Relaxed structures from a DFT study of Te on Si's site at the single Shockley stacking fault (3,1) on (0001) in SiC (P63mc); 4H polytype

They can include metastable forms, forms that only their symmetry keeps from distorting, and reference structures, such as a clean host or a free molecule. Many lattices were held, and may come from another functional. Learned potentials proposed many of the starting structures, and made any amorphous part.

A periodic cell with the fault and a point defect at one site (144 C, 143 Si and 1 Te atoms), relaxed in r2SCAN:
288
Lattice="9.2277 -5.3276 0 0 10.6552 0 -1.538 -0.8879 30.2142" pbc="T T T"
C 4.61 -2.663 1.885
C 7.687 -2.664 1.887
C -0.003 0 1.887
C 3.073 0 1.887
C 6.148 0 1.885
C 1.535 2.664 1.887
C 4.611 2.663 1.886
C 7.687 2.664 1.886
C -0.003 5.328 1.887
C 3.073 5.327 1.885
C 6.149 5.327 1.886
C 1.535 7.992 1.886
Si 7.686 -4.44 2.507
Si 3.073 -1.776 2.508
Si 6.147 -1.775 2.506
Si 1.535 0.888 2.507
Si 4.611 0.888 2.508
Si 7.685 0.888 2.506
Si -0.004 3.552 2.507
Si 3.073 3.552 2.507
Si 6.149 3.551 2.506
Si 1.535 6.216 2.506
Si 4.61 6.216 2.506
Si -0.003 8.879 2.508
C 7.683 -4.439 4.393
C 3.07 -1.775 4.395
C 6.144 -1.774 4.391
C 1.531 0.889 4.393
C 4.607 0.888 4.395
C 7.681 0.889 4.391
C -0.007 3.553 4.393
C 3.071 3.552 4.393
C 6.146 3.551 4.391
C 1.533 6.216 4.391
C 4.606 6.218 4.391
C -0.006 8.879 4.394
Si 6.143 -3.549 5.019
Si 1.532 -0.887 5.022
Si 4.606 -0.887 5.025
Si 7.68 -0.886 5.019
Si -0.007 1.777 5.021
Si 3.069 1.776 5.022
Si 6.144 1.777 5.024
Si 1.532 4.442 5.019
Si 4.611 4.443 5.017
Si 7.682 4.44 5.02
Si -0.008 7.099 5.017
Si 3.068 7.105 5.024
C 6.139 -3.545 6.909
C 1.529 -0.886 6.916
C 4.603 -0.884 6.918
C 7.675 -0.884 6.909
C -0.01 1.779 6.913
C 3.067 1.778 6.916
C 6.141 1.779 6.918
C 1.531 4.442 6.91
C 4.614 4.449 6.905
C 7.682 4.44 6.91
C -0.01 7.094 6.905
C 3.065 7.107 6.918
Si 7.673 -4.434 7.525
Si 3.066 -1.772 7.542
Si 6.14 -1.772 7.538
Si 1.526 0.892 7.537
Si 4.603 0.891 7.542
Si 7.678 0.888 7.538
Si -0.015 3.56 7.525
Si 3.08 3.562 7.518
Si 6.145 3.557 7.538
Si 1.528 6.215 7.538
Si 4.605 6.222 7.538
Si -0.009 8.866 7.518
C 7.665 -4.432 9.405
C 3.064 -1.767 9.434
C 6.14 -1.77 9.426
C 1.513 0.901 9.439
C 4.599 0.892 9.433
C 7.674 0.889 9.426
C -0.02 3.567 9.405
C 3.091 3.57 9.39
C 6.145 3.559 9.429
C 1.527 6.216 9.429
C 4.604 6.227 9.426
C -0.009 8.855 9.391
Si 7.68 -2.659 10.048
Si -0.046 -0.032 9.988
Si 1.542 2.718 9.988
Si 4.605 -2.654 10.063
Si 3.056 0.01 10.06
Si 6.138 0.002 10.063
Si 4.607 2.671 10.054
Si 7.677 2.661 10.057
Si -0.015 5.337 10.063
Si 3.071 5.338 10.057
Si 6.135 5.335 10.063
Si 1.527 7.992 10.054
C -0.197 -0.175 11.827
C 1.591 2.921 11.827
C 7.685 -2.661 11.94
C 4.605 -2.643 11.961
C 3.069 0.004 11.965
C 6.129 -0.003 11.961
C 7.653 2.635 11.958
C 4.608 2.674 11.954
C 6.116 5.337 11.958
C -0.026 5.354 11.958
C 3.082 5.374 11.958
C 1.526 7.992 11.954
Si 7.654 -4.435 12.59
Si 3.057 -1.779 12.601
Si 6.147 -1.773 12.586
Si 4.608 0.905 12.6
Si 7.663 0.881 12.591
Si -0.021 3.58 12.59
Si 3.122 3.619 12.58
Si 6.145 3.559 12.587
Si 1.529 6.219 12.587
Si 4.606 6.242 12.591
Si -0.036 8.806 12.58
Te 1.259 1.049 12.722
C 7.696 -4.457 14.485
C 3.089 -1.792 14.488
C 6.165 -1.782 14.478
C 4.635 0.886 14.487
C 7.697 0.883 14.481
C 3.085 3.544 14.479
C 6.159 3.547 14.477
C 0.02 3.557 14.484
C 1.547 6.213 14.477
C 4.623 6.214 14.481
C 0.012 8.877 14.479
C 1.635 0.833 14.773
Si 6.162 -3.559 15.114
Si 4.625 -0.893 15.111
Si 7.703 -0.891 15.113
Si 0.001 1.777 15.119
Si 6.17 1.775 15.11
Si 1.547 4.441 15.114
Si 4.629 4.44 15.11
Si 7.694 4.433 15.114
Si 0.008 7.092 15.11
Si 3.087 7.09 15.11
Si 1.57 -0.952 15.184
Si 3.148 1.782 15.183
C 6.162 -3.551 17.001
C 1.541 -0.92 17.049
C 4.621 -0.89 16.999
C 7.696 -0.894 17.001
C 0.003 1.777 17.018
C 3.108 1.791 17.049
C 6.164 1.775 17.002
C 1.55 4.436 17.001
C 4.628 4.439 16.999
C 7.701 4.435 17.001
C 0.009 7.095 17
C 3.084 7.096 17.002
Si 4.622 -2.667 17.631
Si 7.697 -2.666 17.639
Si 0.006 -0.005 17.642
Si 3.085 -0.004 17.641
Si 6.16 -0.002 17.631
Si 1.548 2.664 17.642
Si 7.703 2.66 17.633
Si 0.008 5.32 17.628
Si 3.088 5.321 17.633
Si 6.163 5.328 17.628
Si 4.638 2.672 17.655
Si 1.544 7.969 17.655
C 4.62 -2.667 19.524
C 7.695 -2.665 19.529
C 0.007 -0.003 19.532
C 3.085 -0.004 19.531
C 6.159 -0.002 19.524
C 1.546 2.662 19.531
C 4.632 2.665 19.539
C 7.701 2.66 19.525
C 0.007 5.323 19.523
C 3.086 5.323 19.525
C 6.161 5.326 19.523
C 1.547 7.978 19.539
Si 6.159 -3.553 20.153
Si 1.545 -0.894 20.156
Si 4.622 -0.891 20.154
Si 7.696 -0.891 20.153
Si 0.007 1.774 20.157
Si 3.086 1.775 20.155
Si 6.164 1.773 20.158
Si 1.546 4.437 20.154
Si 4.625 4.44 20.158
Si 7.697 4.437 20.155
Si 0.007 7.096 20.158
Si 3.086 7.097 20.158
C 6.157 -3.555 22.045
C 1.543 -0.891 22.047
C 4.62 -0.891 22.046
C 7.696 -0.89 22.045
C 0.006 1.773 22.048
C 3.082 1.774 22.046
C 6.159 1.772 22.048
C 1.544 4.438 22.046
C 4.62 4.439 22.048
C 7.694 4.436 22.046
C 0.004 7.1 22.048
C 3.083 7.1 22.048
Si 4.62 -2.667 22.668
Si 7.695 -2.666 22.668
Si 0.005 -0.003 22.668
Si 3.081 -0.003 22.667
Si 6.158 -0.003 22.669
Si 1.544 2.662 22.668
Si 4.62 2.662 22.668
Si 7.695 2.661 22.67
Si 0.005 5.325 22.669
Si 3.081 5.325 22.67
Si 6.157 5.326 22.669
Si 1.543 7.988 22.668
C 4.618 -2.665 24.554
C 7.693 -2.665 24.553
C 0.004 -0.002 24.554
C 3.08 -0.002 24.553
C 6.156 -0.002 24.554
C 1.542 2.662 24.553
C 4.618 2.662 24.553
C 7.694 2.662 24.555
C 0.004 5.325 24.554
C 3.08 5.326 24.554
C 6.156 5.326 24.554
C 1.542 7.99 24.554
Si 7.693 -4.441 25.182
Si 3.08 -1.777 25.181
Si 6.155 -1.777 25.182
Si 1.541 0.887 25.182
Si 4.617 0.886 25.181
Si 7.693 0.886 25.182
Si 0.003 3.55 25.182
Si 3.08 3.55 25.182
Si 6.155 3.55 25.182
Si 1.541 6.214 25.182
Si 4.617 6.214 25.182
Si 0.004 8.878 25.182
C 7.691 -4.441 27.074
C 3.078 -1.777 27.073
C 6.154 -1.777 27.074
C 1.54 0.887 27.074
C 4.615 0.887 27.073
C 7.691 0.887 27.074
C 0.002 3.551 27.074
C 3.078 3.55 27.074
C 6.153 3.551 27.074
C 1.54 6.215 27.074
C 4.616 6.214 27.074
C 0.002 8.879 27.074
Si 4.615 -2.665 27.695
Si 7.691 -2.665 27.695
Si 0.001 -0.001 27.695
Si 3.077 -0.001 27.694
Si 6.153 -0.001 27.695
Si 1.539 2.663 27.695
Si 4.615 2.663 27.695
Si 7.691 2.663 27.695
Si 0.001 5.327 27.695
Si 3.077 5.327 27.695
Si 6.153 5.327 27.695
Si 1.54 7.991 27.695
C 4.614 -2.664 29.58
C 7.69 -2.664 29.581
C 0 0 29.581
C 3.076 0 29.58
C 6.152 0 29.581
C 1.538 2.663 29.58
C 4.614 2.663 29.581
C 7.69 2.663 29.58
C 0 5.328 29.581
C 3.076 5.327 29.58
C 6.152 5.327 29.581
C 1.538 7.991 29.58
Si 3.075 -3.552 30.208
Si 6.151 -3.552 30.209
Si -1.538 -0.888 30.209
Si 1.538 -0.888 30.209
Si 4.613 -0.888 30.208
Si 0 1.776 30.209
Si 3.075 1.775 30.209
Si 6.152 1.776 30.209
Si -1.538 4.439 30.209
Si 1.538 4.439 30.208
Si 4.613 4.439 30.209
Si 0 7.104 30.209

A periodic cell with the fault and a point defect at one site (144 C, 143 Si and 1 Te atoms), relaxed in r2SCAN:
288
Lattice="9.2277 -5.3276 0 0 10.6552 0 -1.538 -0.8879 30.2142" pbc="T T T"
Si 9.219 -5.324 0.012
Si 4.606 -2.659 0.012
Si 7.681 -2.66 0.015
Si 3.068 0.004 0.011
Si 6.145 0.004 0.012
Si 9.22 0.004 0.012
Si 1.529 2.667 0.012
Si 4.606 2.668 0.012
Si 7.683 2.667 0.012
Si 3.068 5.333 0.012
Si 6.144 5.332 0.011
Si 1.53 7.996 0.015
C 4.609 -2.661 1.902
C 7.684 -2.662 1.904
C -0.005 0.002 1.902
C 3.071 0.002 1.902
C 6.148 0.002 1.902
C 1.533 2.666 1.902
C 4.609 2.666 1.902
C 7.685 2.666 1.902
C -0.005 5.33 1.902
C 3.071 5.33 1.902
C 6.147 5.33 1.901
C 1.533 7.994 1.904
Si 7.685 -4.438 2.524
Si 3.072 -1.773 2.525
Si 6.147 -1.774 2.524
Si 1.533 0.89 2.524
Si 4.61 0.89 2.523
Si 7.686 0.89 2.524
Si -0.005 3.554 2.524
Si 3.071 3.554 2.523
Si 6.148 3.554 2.524
Si 1.534 6.218 2.524
Si 4.61 6.218 2.524
Si -0.004 8.881 2.524
C 7.688 -4.439 4.408
C 3.074 -1.775 4.408
C 6.15 -1.775 4.408
C 1.536 0.888 4.408
C 4.612 0.888 4.407
C 7.688 0.888 4.408
C -0.002 3.552 4.408
C 3.074 3.552 4.407
C 6.15 3.552 4.407
C 1.536 6.216 4.408
C 4.612 6.216 4.408
C -0.002 8.88 4.408
Si 6.15 -3.552 5.037
Si 1.536 -0.888 5.037
Si 4.612 -0.888 5.037
Si 7.688 -0.888 5.037
Si -0.002 1.776 5.037
Si 3.074 1.776 5.037
Si 6.15 1.776 5.037
Si 1.536 4.44 5.037
Si 4.612 4.44 5.036
Si 7.688 4.44 5.037
Si -0.002 7.104 5.037
Si 3.074 7.104 5.037
C 6.153 -3.553 6.927
C 1.538 -0.889 6.926
C 4.615 -0.889 6.927
C 7.691 -0.889 6.926
C 0.001 1.775 6.926
C 3.077 1.775 6.926
C 6.153 1.775 6.926
C 1.539 4.439 6.926
C 4.614 4.439 6.926
C 7.69 4.438 6.927
C 0.001 7.102 6.927
C 3.077 7.102 6.926
Si 7.691 -4.441 7.549
Si 3.077 -1.777 7.548
Si 6.154 -1.777 7.548
Si 1.539 0.887 7.549
Si 4.615 0.887 7.549
Si 7.691 0.886 7.548
Si 0.002 3.55 7.548
Si 3.077 3.551 7.549
Si 6.153 3.551 7.548
Si 1.54 6.214 7.549
Si 4.615 6.214 7.549
Si 0.001 8.878 7.549
C 7.695 -4.442 9.433
C 3.08 -1.778 9.432
C 6.157 -1.778 9.432
C 1.542 0.886 9.433
C 4.618 0.886 9.433
C 7.695 0.885 9.432
C 0.005 3.549 9.432
C 3.08 3.55 9.433
C 6.156 3.55 9.432
C 1.543 6.213 9.433
C 4.618 6.214 9.433
C 0.004 8.877 9.433
Si 4.619 -2.665 10.06
Si 7.696 -2.667 10.062
Si 0.005 -0.002 10.063
Si 3.081 -0.002 10.062
Si 6.157 -0.002 10.061
Si 1.543 2.662 10.063
Si 4.619 2.662 10.062
Si 7.694 2.661 10.06
Si 0.006 5.324 10.062
Si 3.081 5.325 10.063
Si 6.158 5.326 10.062
Si 1.543 7.988 10.062
C 4.622 -2.663 11.948
C 7.695 2.659 11.948
C 7.7 -2.668 11.952
C 0.009 -0.004 11.954
C 3.083 -0.003 11.952
C 6.161 -0.003 11.951
C 1.546 2.661 11.953
C 4.622 2.662 11.952
C 0.01 5.323 11.952
C 3.086 5.325 11.954
C 6.161 5.326 11.952
C 1.545 7.987 11.952
Si 7.7 -4.443 12.578
Si 3.084 -1.78 12.573
Si 6.163 -1.78 12.571
Si 1.548 0.886 12.577
Si 4.622 0.885 12.573
Si 7.701 0.883 12.571
Si 0.01 3.548 12.578
Si 3.084 3.547 12.577
Si 6.161 3.55 12.573
Si 1.548 6.211 12.578
Si 4.624 6.219 12.57
Si 0.004 8.872 12.571
C 7.703 -4.445 14.466
C 3.084 -1.779 14.457
C 6.169 -1.782 14.454
C 1.55 0.884 14.464
C 4.627 0.882 14.457
C 7.706 0.879 14.454
C 0.013 3.547 14.467
C 3.087 3.547 14.464
C 6.161 3.55 14.457
C 1.551 6.209 14.466
C 4.627 6.225 14.451
C 0 8.866 14.451
Si 6.167 -3.553 15.087
Si 1.532 -0.9 15.067
Si 4.633 -0.897 15.072
Si 7.701 -0.893 15.087
Si 0.013 1.77 15.092
Si 3.093 1.768 15.087
Si 6.171 1.767 15.072
Si 1.551 4.434 15.091
Si 7.699 4.433 15.088
Si 4.623 4.454 15.067
Si 0.011 7.094 15.087
Si 3.088 7.103 15.088
C 1.516 -0.909 16.936
C 4.641 -0.908 16.948
C 6.184 1.765 16.948
C 4.623 4.471 16.936
C 6.173 -3.553 16.976
C 7.703 -0.894 16.979
C 0.019 1.772 16.986
C 3.112 1.757 16.994
C 1.552 4.429 16.986
C 7.697 4.433 16.98
C 0.013 7.088 16.976
C 3.087 7.103 16.98
Si 3.074 -0.076 17.537
Si 4.681 2.706 17.537
Si 4.63 -2.673 17.609
Si 7.707 -2.665 17.611
Si 0.009 -0.009 17.601
Si 6.159 -0.003 17.591
Si 1.568 2.648 17.594
Si 7.708 2.657 17.609
Si 0.01 5.316 17.611
Si 3.09 5.327 17.601
Si 6.166 5.33 17.609
Si 1.544 7.981 17.608
C 3.02 -0.332 19.347
C 4.874 2.879 19.347
C 4.647 -2.703 19.507
C 7.72 -2.655 19.512
C 0.013 -0.011 19.507
C 6.144 0.005 19.492
C 1.55 2.657 19.511
C 7.741 2.655 19.508
C 0.008 5.297 19.512
C 3.092 5.322 19.507
C 6.205 5.375 19.51
C 1.523 7.922 19.509
Si 6.188 -3.54 20.144
Si 1.5 -0.976 20.123
Si 4.621 -0.934 20.122
Si 7.69 -0.888 20.138
Si 6.195 1.793 20.122
Si 7.704 4.436 20.135
Si 4.672 4.516 20.123
Si 0.008 7.066 20.144
Si 3.087 7.094 20.135
Te 3.31 1.64 20.228
Si 0.007 1.758 20.159
Si 1.557 4.443 20.159
C 6.144 -3.54 22.043
C 1.529 -0.889 22.034
C 4.584 -0.874 22.03
C 7.673 -0.879 22.037
C 6.123 1.794 22.03
C 4.609 4.447 22.033
C 7.684 4.446 22.036
C -0.015 7.103 22.043
C 3.066 7.104 22.036
C -0.013 1.783 22.055
C 1.525 4.446 22.055
C 3.006 1.815 22.339
Si 4.598 -2.657 22.664
Si 7.672 -2.652 22.673
Si -0.009 0.002 22.67
Si 3.047 -0.019 22.739
Si 6.129 0.012 22.655
Si 4.615 2.697 22.739
Si 7.676 2.673 22.664
Si -0.019 5.336 22.673
Si 3.069 5.333 22.67
Si 6.148 5.337 22.667
Si 1.527 7.989 22.667
Si 1.473 2.701 22.755
C 4.598 -2.658 24.556
C 7.672 -2.652 24.563
C -0.011 0.006 24.56
C 3.058 -0.01 24.604
C 6.133 0.01 24.551
C 1.492 2.689 24.623
C 4.612 2.682 24.604
C 7.676 2.673 24.556
C -0.02 5.335 24.563
C 3.064 5.332 24.559
C 6.143 5.335 24.558
C 1.525 7.993 24.558
Si 7.678 -4.429 25.191
Si 3.061 -1.784 25.209
Si 6.133 -1.767 25.188
Si 1.517 0.898 25.212
Si 4.602 0.893 25.206
Si 7.672 0.898 25.188
Si -0.034 3.57 25.224
Si 3.055 3.563 25.212
Si 6.15 3.566 25.209
Si 1.522 6.219 25.191
Si 4.603 6.221 25.19
Si -0.012 8.884 25.19
C 7.679 -4.431 27.085
C 3.063 -1.777 27.096
C 6.136 -1.769 27.084
C 1.523 0.894 27.098
C 4.602 0.894 27.093
C 7.675 0.897 27.083
C -0.025 3.565 27.107
C 3.062 3.56 27.098
C 6.146 3.562 27.096
C 1.524 6.219 27.085
C 4.603 6.221 27.084
C -0.011 8.885 27.084
Si 4.602 -2.66 27.712
Si 7.672 -2.656 27.716
Si -0.014 0.005 27.713
Si 3.063 0.003 27.714
Si 6.14 0.006 27.711
Si 1.521 2.672 27.716
Si 4.604 2.672 27.714
Si 7.68 2.67 27.712
Si -0.016 5.338 27.716
Si 3.064 5.335 27.713
Si 6.142 5.336 27.712
Si 1.525 7.994 27.712
C 4.607 -2.66 29.597
C 7.678 -2.661 29.599
C -0.01 0.003 29.597
C 3.068 0.003 29.597
C 6.144 0.004 29.596
C 1.528 2.669 29.599
C 4.606 2.668 29.597
C 7.683 2.668 29.597
C -0.009 5.335 29.599
C 3.068 5.334 29.597
C 6.143 5.333 29.597
C 1.528 7.995 29.597

A periodic cell with the fault and a point defect at one site (144 C, 143 Si and 1 Te atoms), relaxed in r2SCAN:
288
Lattice="9.2277 -5.3276 0 0 10.6552 0 -1.538 -0.8879 30.2142" pbc="T T T"
Si 4.621 -2.668 0.011
Si 7.698 -2.668 0.013
Si 0.007 -0.005 0.011
Si 3.082 -0.006 0.01
Si 6.16 -0.005 0.01
Si 1.545 2.659 0.01
Si 4.621 2.659 0.01
Si 7.698 2.659 0.01
Si 0.008 5.322 0.01
Si 3.083 5.323 0.01
Si 6.159 5.324 0.01
Si 1.545 7.986 0.013
C 4.62 -2.666 1.9
C 7.696 -2.666 1.902
C 0.006 -0.003 1.9
C 3.081 -0.003 1.9
C 6.158 -0.003 1.9
C 1.543 2.661 1.9
C 4.619 2.661 1.9
C 7.696 2.661 1.9
C 0.006 5.325 1.9
C 3.082 5.325 1.9
C 6.158 5.325 1.9
C 1.544 7.988 1.902
Si 7.695 -4.442 2.523
Si 3.081 -1.779 2.523
Si 6.157 -1.778 2.523
Si 1.543 0.885 2.523
Si 4.619 0.885 2.522
Si 7.695 0.885 2.523
Si 0.006 3.549 2.524
Si 3.081 3.549 2.522
Si 6.157 3.549 2.522
Si 1.543 6.213 2.524
Si 4.619 6.213 2.523
Si 0.005 8.876 2.523
C 7.693 -4.441 4.407
C 3.079 -1.777 4.407
C 6.155 -1.777 4.407
C 1.541 0.887 4.406
C 4.617 0.887 4.406
C 7.693 0.887 4.406
C 0.004 3.551 4.407
C 3.079 3.551 4.406
C 6.155 3.551 4.406
C 1.541 6.214 4.407
C 4.617 6.215 4.406
C 0.003 8.878 4.407
Si 6.154 -3.552 5.036
Si 1.541 -0.889 5.037
Si 4.617 -0.889 5.036
Si 7.693 -0.889 5.037
Si 0.003 1.775 5.037
Si 3.079 1.775 5.036
Si 6.154 1.775 5.036
Si 1.541 4.439 5.037
Si 4.616 4.439 5.036
Si 7.692 4.439 5.036
Si 0.003 7.103 5.037
Si 3.078 7.103 5.036
C 6.151 -3.551 6.926
C 1.538 -0.887 6.926
C 4.614 -0.887 6.926
C 7.689 -0.887 6.926
C 0 1.776 6.926
C 3.076 1.776 6.926
C 6.151 1.776 6.925
C 1.538 4.44 6.926
C 4.613 4.44 6.926
C 7.689 4.44 6.926
C -0.001 7.104 6.926
C 3.075 7.104 6.926
Si 7.689 -4.439 7.549
Si 3.076 -1.775 7.549
Si 6.151 -1.775 7.549
Si 1.537 0.889 7.549
Si 4.613 0.889 7.549
Si 7.689 0.889 7.549
Si 0 3.553 7.549
Si 3.075 3.552 7.549
Si 6.151 3.552 7.548
Si 1.537 6.217 7.549
Si 4.613 6.217 7.548
Si -0.001 8.881 7.549
C 7.686 -4.437 9.432
C 3.074 -1.773 9.432
C 6.149 -1.773 9.433
C 1.536 0.891 9.433
C 4.611 0.89 9.433
C 7.686 0.891 9.433
C -0.003 3.554 9.432
C 3.073 3.554 9.433
C 6.149 3.554 9.432
C 1.535 6.219 9.433
C 4.61 6.219 9.432
C -0.004 8.883 9.432
Si 4.611 -2.661 10.063
Si 7.686 -2.661 10.062
Si -0.003 0.003 10.063
Si 3.073 0.003 10.064
Si 6.148 0.003 10.065
Si 1.535 2.667 10.063
Si 4.611 2.666 10.063
Si 7.686 2.667 10.063
Si -0.004 5.331 10.062
Si 3.072 5.331 10.063
Si 6.147 5.329 10.061
Si 1.535 7.997 10.061
C 6.142 5.33 11.949
C 1.533 8.002 11.949
C 4.608 -2.659 11.954
C 7.683 -2.659 11.95
C -0.006 0.006 11.953
C 3.072 0.005 11.954
C 6.146 0.005 11.957
C 1.532 2.669 11.953
C 4.609 2.668 11.954
C 7.684 2.669 11.954
C -0.006 5.334 11.95
C 3.069 5.332 11.953
Si 7.677 -4.437 12.569
Si 3.071 -1.77 12.577
Si 6.147 -1.772 12.578
Si 1.534 0.894 12.577
Si 4.607 0.894 12.581
Si 7.685 0.893 12.578
Si -0.007 3.558 12.573
Si 3.07 3.554 12.577
Si 6.145 3.556 12.577
Si 1.53 6.228 12.569
Si 4.606 6.22 12.576
Si -0.007 8.886 12.576
C 7.667 -4.439 14.446
C 1.527 6.237 14.446
C 3.069 -1.767 14.465
C 6.147 -1.771 14.464
C 1.53 0.895 14.462
C 4.603 0.896 14.471
C 7.684 0.893 14.464
C -0.008 3.558 14.456
C 3.068 3.558 14.462
C 6.143 3.556 14.465
C 4.602 6.223 14.463
C -0.011 8.888 14.463
Si 6.141 -3.546 15.088
Si 1.526 -0.881 15.084
Si 4.612 -0.883 15.087
Si 7.684 -0.883 15.092
Si -0.026 1.771 15.063
Si 3.062 1.785 15.097
Si 6.147 1.778 15.087
Si 4.604 4.449 15.085
Si 7.679 4.448 15.088
Si 1.531 4.467 15.063
Si -0.009 7.113 15.088
Si 3.064 7.112 15.088
C -0.046 1.756 16.922
C 1.532 4.491 16.921
C 6.138 -3.544 16.977
C 1.525 -0.889 16.973
C 4.611 -0.886 16.975
C 7.681 -0.882 16.983
C 3.045 1.793 17.013
C 6.148 1.778 16.976
C 7.676 4.445 16.98
C 4.608 4.452 16.974
C -0.014 7.113 16.977
C 3.065 7.114 16.98
Si 1.422 2.731 17.538
Si 4.602 -2.664 17.609
Si 7.684 -2.656 17.614
Si -0.01 0.01 17.591
Si 3.066 -0.012 17.57
Si 6.145 0.005 17.606
Si 4.617 2.679 17.571
Si 7.684 2.674 17.609
Si -0.01 5.33 17.614
Si 3.063 5.332 17.591
Si 6.144 5.34 17.606
Si 1.524 7.992 17.606
C 1.074 2.934 19.26
C 4.588 -2.688 19.509
C 7.584 -2.657 19.512
C 3.094 -0.158 19.467
C 0 0.021 19.5
C 6.133 0.01 19.512
C 4.749 2.724 19.469
C 7.694 2.697 19.509
C 3.056 5.317 19.499
C 6.149 5.341 19.508
C -0.061 5.415 19.512
C 1.522 7.985 19.508
Si 6.108 -3.556 20.146
Si 1.508 -0.917 20.143
Si 7.673 -0.879 20.128
Si -0.094 1.82 20.095
Si 1.452 4.5 20.095
Si 4.621 4.479 20.144
Si 7.686 4.459 20.137
Si -0.021 7.142 20.146
Si 3.056 7.096 20.137
Si 4.64 -0.937 20.152
Te 3.002 1.81 20.202
Si 6.203 1.776 20.153
C 6.156 -3.565 22.045
C 1.556 -0.887 22.042
C 4.629 -0.91 22.048
C 7.694 -0.892 22.032
C 0.023 1.779 22.017
C 6.177 1.772 22.049
C 1.546 4.417 22.017
C 4.621 4.422 22.043
C 7.701 4.44 22.038
C 0.012 7.105 22.045
C 3.081 7.092 22.038
C 3.156 1.73 22.316
Si 4.623 -2.686 22.675
Si 7.701 -2.667 22.657
Si 3.108 -0.062 22.744
Si 0.012 0.003 22.659
Si 6.165 -0.009 22.672
Si 1.536 2.664 22.714
Si 4.683 2.666 22.744
Si 7.712 2.665 22.675
Si 0.007 5.318 22.657
Si 3.078 5.314 22.659
Si 6.163 5.32 22.67
Si 1.549 7.983 22.67
C 7.7 -2.669 24.55
C 0.009 5.319 24.55
C 4.622 -2.677 24.562
C 0.012 -0.003 24.551
C 3.087 -0.035 24.608
C 6.161 -0.007 24.559
C 1.543 2.66 24.586
C 4.649 2.67 24.609
C 7.704 2.662 24.562
C 3.083 5.317 24.552
C 6.165 5.32 24.559
C 1.55 7.982 24.559
Si 7.701 -4.443 25.186
Si 3.086 -1.803 25.216
Si 6.161 -1.785 25.188
Si 1.546 0.875 25.203
Si 4.628 0.878 25.208
Si 7.701 0.883 25.188
Si 0.003 3.549 25.198
Si 3.09 3.549 25.203
Si 6.179 3.554 25.217
Si 1.546 6.206 25.186
Si 4.624 6.203 25.189
Si 0.014 8.875 25.189
C 7.7 -4.444 27.081
C 3.086 -1.792 27.1
C 6.16 -1.783 27.082
C 1.547 0.881 27.091
C 4.625 0.88 27.094
C 7.699 0.883 27.082
C 0.005 3.547 27.087
C 3.085 3.546 27.091
C 6.17 3.55 27.1
C 1.546 6.207 27.081
C 4.624 6.205 27.083
C 0.013 8.874 27.083
Si 4.625 -2.675 27.712
Si 7.697 -2.67 27.708
Si 0.008 -0.006 27.709
Si 3.085 -0.01 27.713
Si 6.163 -0.008 27.71
Si 1.545 2.658 27.71
Si 4.626 2.659 27.713
Si 7.704 2.658 27.712
Si 0.008 5.322 27.708
Si 3.084 5.322 27.709
Si 6.164 5.324 27.712
Si 1.546 7.981 27.712
C 4.623 -2.67 29.596
C 7.697 -2.669 29.593
C 0.007 -0.005 29.594
C 3.083 -0.006 29.596
C 6.161 -0.006 29.594
C 1.545 2.659 29.594
C 4.622 2.659 29.596
C 7.7 2.658 29.596
C 0.008 5.323 29.593
C 3.083 5.323 29.594
C 6.16 5.325 29.596
C 1.544 7.985 29.596
